Relaxed structures: Pm-3m VIr3(111) on Pm-3m ZrRh3(111)

1 cell of VIr3(111) on 1 of ZrRh3(111), with [01-1] along [10-1]; the film is strained by +3.2% and +3.2% in the plane and −1.1% along its normal. The learned potential PET-MAD placed the film on the substrate, for up to three pairs of terminations. DFT then relaxed up to 6 Å on each side of the interface, with the rest of the substrate held and the rest of the film rigid, and the same atoms of each slab alone.

The strained slab of Pm-3m VIr3(111) alone (18 Ir and 6 V atoms), relaxed in r2SCAN+rVV10:
24
Lattice="5.5464 0 0 -2.7732 4.8034 0 0 0 24" pbc="T T F"
V 2.76 1.593 6.732
Ir -0.005 1.656 6.667
Ir -1.331 3.968 6.663
Ir 1.336 3.971 6.666
Ir 4.153 0.798 8.75
V 0.004 3.195 8.653
Ir 2.777 3.183 8.749
Ir 1.398 0.797 8.751
Ir 2.776 0.003 10.926
Ir 1.391 2.394 10.924
Ir 4.152 2.389 10.925
V 2.751 4.801 10.984
V 2.78 1.597 13.023
Ir -0.002 1.587 13.084
Ir -1.395 4 13.083
Ir 1.393 3.998 13.084
Ir 1.389 0.794 15.263
Ir 4.155 0.797 15.262
V -0.004 3.181 15.343
Ir 2.771 3.187 15.262
V -2.768 4.795 17.28
Ir -1.34 2.421 17.357
Ir 1.339 2.419 17.358
Ir 0.003 4.739 17.356
